Relaxed crystal structures

Ra8Ga8O19 (C2/m), relaxed in HSE06:
{"group": "C2/m", "cell": {"a": 9.043, "b": 16.452, "c": 7.839, "beta": 92.24}, "sites": [["Ra", "8j", 0.2176, 0.1385, 0.504], ["Ra", "8j", 0.2214, 0.1324, 0.9842], ["Ga", "4i", 0.0493, 0, 0.2308], ["Ga", "4i", 0.4648, 0, 0.334], ["Ga", "8j", 0.0257, 0.2892, 0.7531], ["O", "2a", 0, 0, 0], ["O", "4g", 0, 0.2617, 0], ["O", "4h", 0, 0.268, 0.5], ["O", "4i", 0.2605, 0, 0.2647], ["O", "8j", 0.0113, 0.1002, 0.7136], ["O", "8j", 0.0324, 0.3996, 0.239], ["O", "8j", 0.2234, 0.2612, 0.7585]]}

Sr8Ga8O19 (Cm), relaxed in HSE06:
{"group": "Cm", "cell": {"a": 7.869, "b": 15.684, "c": 7.726, "beta": 91.78}, "sites": [["Sr", "4b", 0, 0.1376, 0], ["Sr", "4b", -0.0263, 0.3591, 0.4944], ["Sr", "4b", -0.0102, 0.3595, 0.9774], ["Sr", "4b", 0.0177, 0.1434, 0.4841], ["Ga", "2a", 0.225, 0, 0.7849], ["Ga", "2a", 0.3001, 0, 0.2234], ["Ga", "2a", 0.7381, 0, 0.3366], ["Ga", "2a", 0.7971, 0, 0.6842], ["Ga", "4b", 0.2454, 0.2663, 0.2381], ["Ga", "4b", 0.243, 0.2657, 0.7388], ["O", "2a", -0.0074, 0, 0.8335], ["O", "2a", 0.3575, 0, 0.991], ["O", "2a", 0.5017, 0, 0.3592], ["O", "4b", -0.007, 0.2426, 0.7409], ["O", "4b", -0.0056, 0.2578, 0.239], ["O", "4b", 0.2096, 0.105, 0.2561], ["O", "4b", 0.2082, 0.3925, 0.7478], ["O", "4b", 0.2449, 0.2599, 0.488], ["O", "4b", 0.2454, 0.2505, 0.9889], ["O", "4b", 0.2596, 0.107, 0.7042], ["O", "4b", 0.2733, 0.3941, 0.2249]]}

Ba8Ga8O19 (C2/m), relaxed in HSE06:
{"group": "C2/m", "cell": {"a": 8.212, "b": 16.004, "c": 7.935, "beta": 91.33}, "sites": [["Ba", "8j", 0.2318, 0.1371, 0.4964], ["Ba", "8j", 0.2378, 0.1317, 0.9961], ["Ga", "4i", 0.0326, 0, 0.2296], ["Ga", "4i", 0.474, 0, 0.3313], ["Ga", "8j", 0.0018, 0.2691, 0.2485], ["O", "2a", 0, 0, 0], ["O", "4g", 0, 0.253, 0], ["O", "4h", 0, 0.2602, 0.5], ["O", "4i", 0.2564, 0, 0.2666], ["O", "8j", 0.0276, 0.1053, 0.7199], ["O", "8j", 0.0299, 0.3934, 0.2395], ["O", "8j", 0.2484, 0.2552, 0.7541]]}

Ra8In8O19 (Cm), relaxed in HSE06:
{"group": "Cm", "cell": {"a": 8.766, "b": 16.752, "c": 8.582, "beta": 91.45}, "sites": [["Ra", "4b", 0, 0.1353, 0], ["Ra", "4b", -0.0027, 0.3609, 0.502], ["Ra", "4b", 0.0143, 0.3633, 0.9915], ["Ra", "4b", 0.0208, 0.1426, 0.4912], ["In", "2a", 0.2345, 0, 0.7769], ["In", "2a", 0.2954, 0, 0.2259], ["In", "2a", 0.7433, 0, 0.3308], ["In", "2a", 0.7932, 0, 0.6814], ["In", "4b", 0.2569, 0.2533, 0.2441], ["In", "4b", 0.2559, 0.2534, 0.7463], ["O", "2a", 0.0017, 0, 0.8037], ["O", "2a", 0.3427, 0, 0.9923], ["O", "2a", 0.5054, 0, 0.3374], ["O", "4b", 0.0056, 0.2424, 0.7493], ["O", "4b", 0.0065, 0.2574, 0.248], ["O", "4b", 0.2189, 0.1129, 0.2635], ["O", "4b", 0.2216, 0.3882, 0.7602], ["O", "4b", 0.2581, 0.2569, 0.4947], ["O", "4b", 0.26, 0.2449, 0.9955], ["O", "4b", 0.274, 0.1143, 0.7082], ["O", "4b", 0.2818, 0.3902, 0.2245]]}

Ca8Al8O19 (Cm), relaxed in HSE06:
{"group": "Cm", "cell": {"a": 7.535, "b": 14.387, "c": 7.465, "beta": 91.89}, "sites": [["Ca", "4b", 0, 0.1412, 0], ["Ca", "4b", 0.0034, 0.3578, 0.5006], ["Ca", "4b", 0.0268, 0.358, 0.9751], ["Ca", "4b", 0.0254, 0.1443, 0.4748], ["Al", "2a", 0.247, 0, 0.7939], ["Al", "2a", 0.3203, 0, 0.2212], ["Al", "2a", 0.7516, 0, 0.3152], ["Al", "2a", 0.8213, 0, 0.7035], ["Al", "4b", 0.2612, 0.2496, 0.2354], ["Al", "4b", 0.2614, 0.2494, 0.7348], ["O", "2a", 0.0195, 0, 0.8484], ["O", "2a", 0.3831, 0, 0.9942], ["O", "2a", 0.5189, 0, 0.3572], ["O", "4b", 0.0108, 0.2397, 0.7368], ["O", "4b", 0.0108, 0.2617, 0.2364], ["O", "4b", 0.2223, 0.1084, 0.2542], ["O", "4b", 0.2272, 0.3913, 0.7525], ["O", "4b", 0.2626, 0.2585, 0.4845], ["O", "4b", 0.2625, 0.2411, 0.985], ["O", "4b", 0.2831, 0.1091, 0.6999], ["O", "4b", 0.2883, 0.3921, 0.2118]]}
